Relaxed structures from a DFT study of these cases:
- tetrakis(dimethylamido)molybdenum adsorbed on a full inhibitor layer of bis(dimethylamino)dimethylsilane (bound by SiMe2(NMe2)2 → SiC4H12N* + C2H6N*; 1.3 per nm²) on bare W(110)
- the reaction Mo(NMe2)4 → C8H23MoN4* + H* (by C-H scission; Mo(NMe2)4 = tetrakis(dimethylamido)molybdenum) at a full inhibitor layer of bis(dimethylamino)dimethylsilane (bound by SiMe2(NMe2)2 → SiC4H12N* + C2H6N*; 1.3 per nm²) on bare W(110)
- the reaction Mo(NMe2)4 → Mo(NMe2)3* + NMe2* (Mo(NMe2)4 = tetrakis(dimethylamido)molybdenum) at a full inhibitor layer of bis(dimethylamino)dimethylsilane (bound by SiMe2(NMe2)2 → SiC4H12N* + C2H6N*; 1.3 per nm²) on bare W(110)
- the reaction [C4H12NSi]* + Mo(NMe2)4 → NMe2* + [C4H12NSi]Mo(NMe2)3* (Mo(NMe2)4 = tetrakis(dimethylamido)molybdenum) at a full inhibitor layer of bis(dimethylamino)dimethylsilane (bound by SiMe2(NMe2)2 → SiC4H12N* + C2H6N*; 1.3 per nm²) on bare W(110)
- tetrakis(dimethylamido)molybdenum adsorbed on a full inhibitor layer of bis(dimethylamino)dimethylsilane (bound by SiMe2(NMe2)2 → SiC4H12N* + C2H6N*; 1.3 per nm²), less one molecule per cell, on bare W(110)
- the reaction Mo(NMe2)4 → Mo(NMe2)3* + NMe2* (Mo(NMe2)4 = tetrakis(dimethylamido)molybdenum) at a full inhibitor layer of bis(dimethylamino)dimethylsilane (bound by SiMe2(NMe2)2 → SiC4H12N* + C2H6N*; 1.3 per nm²), less one molecule per cell, on bare W(110)

They can include metastable forms and reference structures, such as a clean host or a free molecule. Learned potentials proposed many of the starting structures, and made any amorphous part.

A slab (C14H42MoN6SiW84, net moment 0.7 μB), relaxed in r2SCAN+rVV10 with the first 42 atoms held:
148
Lattice="12.9382 0 0 -5.9863 11.47 0 0 0 27.5" pbc="T T F"
W 3.862 0.273 6
W 11.586 0.819 6
W 6.373 1.365 6
W 1.159 1.912 6
W 8.883 2.458 6
W 3.669 3.004 6
W -1.545 3.55 6
W 6.179 4.096 6
W 0.965 4.643 6
W 8.69 5.189 6
W 3.476 5.735 6
W -1.738 6.281 6
W 5.986 6.827 6
W 0.772 7.374 6
W 8.497 7.92 6
W 3.283 8.466 6
W -1.931 9.012 6
W 5.793 9.558 6
W 0.579 10.104 6
W -4.635 10.651 6
W 3.09 11.197 6
W 0 0 8.235
W 7.724 0.546 8.235
W 2.51 1.092 8.235
W 10.235 1.639 8.235
W 5.021 2.185 8.235
W -0.193 2.731 8.235
W 7.531 3.277 8.235
W 2.317 3.823 8.235
W 10.042 4.37 8.235
W 4.828 4.916 8.235
W -0.386 5.462 8.235
W 7.338 6.008 8.235
W 2.124 6.554 8.235
W -3.09 7.101 8.235
W 4.635 7.647 8.235
W -0.579 8.193 8.235
W 7.145 8.739 8.235
W 1.931 9.285 8.235
W -3.283 9.832 8.235
W 4.441 10.378 8.235
W -0.772 10.924 8.235
W 0.579 10.109 10.413
W 3.862 0.279 10.487
W 11.564 0.79 10.484
W 6.373 1.374 10.494
W 1.147 1.912 10.456
W 8.877 2.455 10.476
W 3.652 2.977 10.488
W -1.545 3.548 10.454
W 6.172 4.078 10.511
W 0.97 4.652 10.457
W 8.68 5.184 10.476
W 3.477 5.725 10.471
W -1.736 6.284 10.453
W 5.99 6.83 10.463
W 0.784 7.381 10.465
W 8.499 7.934 10.479
W 3.307 8.477 10.481
W -1.929 9.024 10.464
W 5.799 9.555 10.492
W -4.628 10.674 10.482
W 3.083 11.19 10.478
W -0.232 2.752 12.543
W 7.724 0.574 12.621
W 10.206 1.641 12.607
W 2.302 3.863 12.628
W 10.08 4.384 12.608
W 4.788 4.895 12.591
W -0.39 5.48 12.615
W 2.097 6.565 12.638
W -3.053 7.086 12.599
W 4.664 7.627 12.633
W -0.563 8.178 12.597
W 7.172 8.713 12.623
W 1.933 9.276 12.632
W -0.743 10.923 12.609
W 6.918 11.434 12.641
W 2.47 1.107 12.744
W 7.504 3.296 12.735
W 7.424 5.996 12.68
W -3.228 9.804 12.802
W 4.432 10.367 12.839
W 5.017 2.153 12.905
N 7.713 4.701 14.463
H -0.074 0.861 14.579
H 9.843 4.197 14.651
N 1.981 1.364 14.848
H 2.405 3.462 14.814
Mo 3.798 0.172 14.896
H 0.667 3.014 14.934
H 4.725 6.967 14.874
H -1.187 8.317 14.915
Si 3.017 8.955 14.889
N -2.914 9.576 14.938
H 6.754 0.598 15.146
N 5.127 1.94 15.099
H 5.713 4.981 15.083
N 4.322 10.274 15.13
C 0.82 0.583 15.235
C 1.69 2.735 15.245
C 8.986 4.673 15.188
H -0.821 10.004 15.182
H -4.967 10.993 15.196
H 8.874 0.348 15.298
H 8.025 9.135 15.429
C -1.598 9.22 15.425
H 4.122 3.772 15.535
C 6.724 5.084 15.475
H 9.306 5.666 15.522
H 3.139 6.558 15.504
C 3.883 7.361 15.477
H 5.93 8.955 15.47
H 10.537 0.848 15.611
H 7.181 2.267 15.564
C 6.407 1.495 15.672
C 9.81 0.039 15.759
H 6.871 6.131 15.773
C -3.912 8.983 15.83
H -3.763 7.898 15.887
C 5.452 9.81 15.945
C 4.563 2.925 16.053
H 8.898 4.012 16.065
H 6.18 10.608 16.06
H 0.444 0.844 16.233
H 1.742 2.893 16.332
C 1.839 9.237 16.35
H 1.301 10.18 16.259
H 6.826 4.464 16.374
H 1.108 8.425 16.358
H 4.286 7.491 16.488
H -1.591 9.044 16.502
H 6.294 1.257 16.735
H 3.819 2.449 16.69
H 5.34 3.306 16.712
H -3.839 9.413 16.837
H 3.667 11.363 16.836
H 5.11 9.527 16.95
N 3.709 0.132 17.015
H 2.372 9.229 17.308
H -0.376 10.705 17.298
H 1.901 1.159 17.371
C 2.672 0.609 17.898
C -1.231 11.072 17.861
H -3.81 11.257 18.449
H -1.59 10.239 18.494
H 5.129 0.369 18.562
H 3.081 1.283 18.672

A slab (C14H42MoN6SiW84), relaxed in r2SCAN+rVV10 with the first 42 atoms held:
148
Lattice="12.9382 0 0 -5.9863 11.47 0 0 0 27.5" pbc="T T F"
W 3.862 0.273 6
W 11.586 0.819 6
W 6.373 1.365 6
W 1.159 1.912 6
W 8.883 2.458 6
W 3.669 3.004 6
W -1.545 3.55 6
W 6.179 4.096 6
W 0.965 4.643 6
W 8.69 5.189 6
W 3.476 5.735 6
W -1.738 6.281 6
W 5.986 6.827 6
W 0.772 7.374 6
W 8.497 7.92 6
W 3.283 8.466 6
W -1.931 9.012 6
W 5.793 9.558 6
W 0.579 10.104 6
W -4.635 10.651 6
W 3.09 11.197 6
W 0 0 8.235
W 7.724 0.546 8.235
W 2.51 1.092 8.235
W 10.235 1.639 8.235
W 5.021 2.185 8.235
W -0.193 2.731 8.235
W 7.531 3.277 8.235
W 2.317 3.823 8.235
W 10.042 4.37 8.235
W 4.828 4.916 8.235
W -0.386 5.462 8.235
W 7.338 6.008 8.235
W 2.124 6.554 8.235
W -3.09 7.101 8.235
W 4.635 7.647 8.235
W -0.579 8.193 8.235
W 7.145 8.739 8.235
W 1.931 9.285 8.235
W -3.283 9.832 8.235
W 4.441 10.378 8.235
W -0.772 10.924 8.235
W -1.733 6.278 10.448
W 0.571 10.111 10.423
W 3.864 0.286 10.492
W 11.567 0.793 10.486
W 6.375 1.369 10.496
W 1.146 1.908 10.462
W 8.881 2.454 10.472
W 3.654 2.978 10.487
W -1.542 3.547 10.456
W 6.179 4.085 10.496
W 0.972 4.646 10.458
W 8.692 5.193 10.478
W 3.478 5.734 10.466
W 5.989 6.831 10.454
W 0.784 7.381 10.461
W 8.501 7.927 10.474
W 3.302 8.479 10.483
W -1.937 9.016 10.487
W 5.793 9.552 10.489
W -4.621 10.677 10.488
W 3.081 11.19 10.481
W 7.716 0.571 12.619
W 10.209 1.644 12.606
W -0.221 2.747 12.565
W 2.296 3.86 12.61
W 10.087 4.407 12.602
W 4.794 4.908 12.573
W -0.39 5.471 12.605
W 2.101 6.559 12.63
W -0.538 8.179 12.588
W 7.151 8.723 12.585
W 1.929 9.274 12.639
W 6.924 11.439 12.627
W 7.525 3.299 12.716
W 7.407 6.004 12.666
W -3.097 7.128 12.693
W 4.659 7.631 12.667
W -0.759 10.93 12.674
W 2.481 1.105 12.787
W -3.206 9.826 12.756
W 4.422 10.387 12.833
W 5.022 2.197 12.866
N 7.733 4.691 14.443
N -3.097 8.323 14.49
H 9.94 4.727 14.622
H 5.001 6.875 14.663
H -0.064 0.452 14.764
H -0.97 8.485 14.796
Si 3.146 8.821 14.809
Mo 3.963 0.403 14.874
N 1.936 1.134 14.899
H 7.757 8.294 14.917
H 2.1 3.265 15
H 5.722 4.792 15.044
N 5.109 2.126 15.084
H 0.448 2.618 15.069
N 4.237 10.301 15.144
H -4.809 10.653 15.149
H 8.535 0.083 15.233
C 8.989 4.589 15.194
C 0.9 0.216 15.31
C 4.221 7.324 15.327
C -1.892 8.167 15.317
H 6.457 0.528 15.432
H 7.213 2.098 15.409
C 1.493 2.441 15.385
C -4.214 8.244 15.436
H 3.889 3.814 15.465
C 6.717 4.892 15.474
H 10.069 0.89 15.593
H 3.537 6.503 15.556
H -1.773 7.127 15.642
H 6.069 9.347 15.572
C 6.307 1.575 15.742
H 9.057 3.627 15.714
C 3.509 11.434 15.733
H 9.073 5.394 15.938
H 6.807 5.894 15.914
C 4.4 3.03 16.021
H 8.73 7.296 15.989
C 5.359 10.02 16.046
H 4.776 7.587 16.233
H 1.301 7.984 16.235
H -1.956 8.816 16.193
H -4.148 9.056 16.173
H 6.837 4.163 16.284
C 1.988 8.83 16.314
H 5.857 10.949 16.305
H 0.623 0.361 16.363
H 1.4 9.744 16.35
H 1.506 2.502 16.485
H 3.676 2.479 16.625
H -0.372 10.266 16.594
H 5.098 3.492 16.715
H 6.216 1.614 16.832
N -2.19 11.297 16.814
H 3.339 11.275 16.807
H 4.997 9.577 16.984
H 2.552 8.738 17.251
C -1.044 10.611 17.379
H 2.11 0.854 17.543
C 2.9 0.192 17.886
H -1.344 9.723 17.957
H -0.477 11.261 18.065
H -3.556 10.777 18.344
H 3.443 0.712 18.691

A slab (C14H42MoN6SiW84, net moment 0.5 μB), relaxed in r2SCAN+rVV10 with the first 42 atoms held:
148
Lattice="12.9382 0 0 -5.9863 11.47 0 0 0 27.5" pbc="T T F"
W 3.862 0.273 6
W 11.586 0.819 6
W 6.373 1.365 6
W 1.159 1.912 6
W 8.883 2.458 6
W 3.669 3.004 6
W -1.545 3.55 6
W 6.179 4.096 6
W 0.965 4.643 6
W 8.69 5.189 6
W 3.476 5.735 6
W -1.738 6.281 6
W 5.986 6.827 6
W 0.772 7.374 6
W 8.497 7.92 6
W 3.283 8.466 6
W -1.931 9.012 6
W 5.793 9.558 6
W 0.579 10.104 6
W -4.635 10.651 6
W 3.09 11.197 6
W 0 0 8.235
W 7.724 0.546 8.235
W 2.51 1.092 8.235
W 10.235 1.639 8.235
W 5.021 2.185 8.235
W -0.193 2.731 8.235
W 7.531 3.277 8.235
W 2.317 3.823 8.235
W 10.042 4.37 8.235
W 4.828 4.916 8.235
W -0.386 5.462 8.235
W 7.338 6.008 8.235
W 2.124 6.554 8.235
W -3.09 7.101 8.235
W 4.635 7.647 8.235
W -0.579 8.193 8.235
W 7.145 8.739 8.235
W 1.931 9.285 8.235
W -3.283 9.832 8.235
W 4.441 10.378 8.235
W -0.772 10.924 8.235
W -1.733 6.279 10.448
W 0.573 10.11 10.422
W 3.864 0.285 10.49
W 11.567 0.793 10.485
W 6.376 1.37 10.495
W 1.146 1.909 10.462
W 8.882 2.455 10.473
W 3.654 2.977 10.487
W -1.542 3.547 10.456
W 6.179 4.084 10.497
W 0.972 4.646 10.458
W 8.692 5.193 10.478
W 3.477 5.734 10.467
W 5.99 6.831 10.454
W 0.784 7.381 10.462
W 8.501 7.927 10.474
W 3.302 8.479 10.482
W -1.938 9.016 10.486
W 5.793 9.553 10.489
W -4.621 10.676 10.488
W 3.081 11.189 10.48
W 7.718 0.571 12.618
W 10.21 1.644 12.606
W -0.221 2.747 12.565
W 2.295 3.859 12.612
W 10.087 4.407 12.603
W 4.793 4.905 12.573
W -0.391 5.474 12.604
W 2.1 6.56 12.631
W -0.54 8.183 12.589
W 7.15 8.723 12.586
W 1.926 9.278 12.641
W 6.924 11.439 12.626
W 7.526 3.299 12.717
W 7.407 6.003 12.666
W -3.098 7.129 12.694
W 4.66 7.63 12.666
W -0.758 10.932 12.665
W 2.479 1.104 12.785
W -3.206 9.826 12.759
W 4.422 10.387 12.831
W 5.019 2.193 12.864
N 7.731 4.691 14.445
N -3.102 8.321 14.493
H 9.936 4.728 14.622
H 5.008 6.878 14.663
H -0.053 0.445 14.76
H -0.976 8.482 14.8
Si 3.153 8.824 14.805
Mo 3.959 0.389 14.899
N 1.943 1.143 14.9
H 7.752 8.289 14.917
H 2.096 3.275 15.001
H 5.72 4.792 15.046
N 5.096 2.118 15.084
H 0.45 2.617 15.074
N 4.236 10.308 15.143
H 8.532 0.09 15.219
C 8.987 4.588 15.195
H -4.789 10.657 15.156
C 0.91 0.22 15.311
C 4.23 7.33 15.326
C -1.898 8.168 15.323
H 6.443 0.519 15.432
H 7.199 2.088 15.413
C 1.496 2.448 15.388
C -4.22 8.239 15.437
H 3.884 3.814 15.465
C 6.715 4.89 15.475
H 10.065 0.897 15.587
H 3.546 6.509 15.56
H 6.072 9.363 15.576
C 6.292 1.565 15.744
H 9.056 3.624 15.713
H -1.78 7.13 15.654
C 3.504 11.442 15.725
H 9.072 5.39 15.941
H 6.806 5.891 15.918
C 4.393 3.028 16.021
H 8.725 7.29 15.988
C 5.358 10.034 16.047
H 4.786 7.596 16.23
H 1.306 7.983 16.225
H -1.963 8.821 16.195
H -4.156 9.049 16.177
H 6.834 4.16 16.285
C 1.988 8.832 16.304
H 1.395 9.743 16.334
H 5.853 10.967 16.303
H 0.629 0.368 16.362
H 1.511 2.508 16.488
H 3.669 2.483 16.629
H -0.372 10.265 16.619
H 5.096 3.489 16.711
H 6.199 1.602 16.834
N -2.194 11.287 16.837
H 3.328 11.285 16.798
H 4.998 9.593 16.987
H 2.548 8.747 17.244
C -1.048 10.605 17.404
H 2.109 0.853 17.555
C 2.895 0.191 17.906
H -1.344 9.713 17.978
H -0.484 11.255 18.091
H -3.566 10.78 18.366
H 3.437 0.714 18.709
